Relaxed surfaces of InAlSiS4 (I222)

Miller indices refer to the conventional cell with roughly a = 7.9 Å, b = 7.9 Å, c = 5.7 Å. A slab's termination, or an adsorbate's site, needn't be the most stable one. Unless it was free, the lattice is the bulk crystal's, which may come from another functional.

A (100) slab (4 Al, 4 In, 16 S and 4 Si atoms), relaxed in r2SCAN:
28
Lattice="5.7489 0 0 0 7.9219 0 0 0 28.5759" pbc="T T F"
S 4.205 1.182 7.216
S 1.544 6.74 7.216
Al 0 0 8.331
Si 2.874 0 8.375
In 2.874 3.961 8.523
S 1.516 1.183 9.551
S 4.233 6.739 9.551
S 4.388 2.795 11.118
S 1.36 5.127 11.118
In 0 0 12.198
Si 0 3.961 12.297
Al 2.874 3.961 12.335
S 1.333 2.782 13.474
S 4.416 5.14 13.474
S 4.208 1.179 15.102
S 1.541 6.743 15.102
Al 0 0 16.241
Si 2.874 0 16.279
In 2.874 3.961 16.378
S 1.514 1.166 17.457
S 4.235 6.756 17.457
S 4.391 2.778 19.025
S 1.358 5.144 19.025
In 0 0 20.053
Si 0 3.961 20.201
Al 2.874 3.961 20.245
S 1.33 2.779 21.36
S 4.419 5.143 21.36

A (010) slab (4 Al, 4 In, 16 S and 4 Si atoms), relaxed in r2SCAN:
28
Lattice="5.7489 0 0 0 7.9245 0 0 0 28.574" pbc="T T F"
S 4.232 2.788 7.242
S 1.517 5.137 7.242
Al 0 3.962 8.408
Si 2.874 3.962 8.37
In 0 0 8.528
S 1.538 2.776 9.583
S 4.211 5.149 9.583
S 4.416 1.167 11.092
S 1.333 6.757 11.092
In 2.874 3.962 12.205
Si 0 0 12.304
Al 2.874 0 12.27
S 1.357 1.168 13.458
S 4.392 6.756 13.458
S 4.231 2.794 15.116
S 1.518 5.13 15.116
Al 0 3.962 16.304
Si 2.874 3.962 16.27
In 0 0 16.369
S 1.542 2.795 17.482
S 4.207 5.129 17.482
S 4.413 1.186 18.991
S 1.336 6.738 18.991
In 2.874 3.962 20.046
Si 0 0 20.204
Al 2.874 0 20.166
S 1.357 1.174 21.332
S 4.392 6.75 21.332

A (110) slab (6 Al, 6 In, 24 S and 6 Si atoms), relaxed in r2SCAN:
42
Lattice="5.7489 0 0 0 11.2051 0 0 0 31.1476" pbc="T T F"
In 5.668 11.192 7.608
S 4.371 2.726 8.285
S 1.581 8.525 8.322
Al 2.832 2.812 9.927
S 1.291 4.443 9.926
S 4.286 6.774 9.9
S 1.295 1.122 9.963
Si 5.692 2.802 9.958
Al 0.076 8.404 9.996
Si 2.934 8.413 9.96
S 4.298 10.092 10.047
S 4.341 2.821 11.611
S 1.611 8.361 11.647
In 5.733 5.606 12.647
In 2.869 11.195 12.885
S 1.488 2.772 13.912
S 4.437 8.434 13.912
S 4.18 4.46 15.55
S 1.379 6.739 15.541
S 4.18 1.138 15.598
Si 2.833 2.799 15.574
Al 5.71 2.799 15.574
Si 0.034 8.401 15.574
Al 2.907 8.401 15.574
S 1.379 10.063 15.607
S 1.488 2.825 17.236
S 4.437 8.368 17.235
In 2.869 5.608 18.262
In 5.733 11.196 18.501
S 4.341 2.776 19.537
S 1.611 8.442 19.501
S 4.298 6.711 21.101
S 1.291 1.154 21.222
Al 2.832 2.785 21.221
Si 5.692 2.795 21.189
S 1.295 4.475 21.185
Al 0.076 8.399 21.152
Si 2.934 8.389 21.187
S 4.286 10.028 21.248
S 1.581 8.277 22.826
S 4.371 2.871 22.862
In 5.668 5.61 23.54

A (100) slab (6 Al, 6 In, 24 S and 6 Si atoms), relaxed in r2SCAN with the first 14 atoms held:
42
Lattice="5.7489 0 0 0 7.9219 0 0 0 36.5004" pbc="T T F"
S 4.22 1.176 15.094
S 1.529 6.746 15.094
Al 0 0 16.269
Si 2.874 0 16.269
In 2.874 3.961 16.269
S 1.529 1.176 17.444
S 4.22 6.746 17.444
S 4.403 2.785 19.057
S 1.346 5.137 19.057
In 0 0 20.231
Si 0 3.961 20.231
Al 2.874 3.961 20.231
S 1.346 2.785 21.406
S 4.403 5.137 21.406
S 4.206 1.182 7.216
S 1.543 6.74 7.216
Al 0 0 8.335
Si 2.874 0 8.375
In 2.874 3.961 8.504
S 1.518 1.185 9.549
S 4.23 6.737 9.549
S 4.393 2.792 11.113
S 1.356 5.13 11.113
In 0 0 12.236
Si 0 3.961 12.29
Al 2.874 3.961 12.316
S 1.338 2.785 13.47
S 4.411 5.137 13.47
S 4.213 1.176 23.031
S 1.536 6.746 23.031
Al 0 0 24.185
Si 2.874 0 24.21
In 2.874 3.961 24.264
S 1.518 1.169 25.388
S 4.231 6.753 25.388
S 4.393 2.776 26.951
S 1.356 5.145 26.951
In 0 0 27.996
Si 0 3.961 28.125
Al 2.874 3.961 28.165
S 1.332 2.779 29.285
S 4.417 5.143 29.285
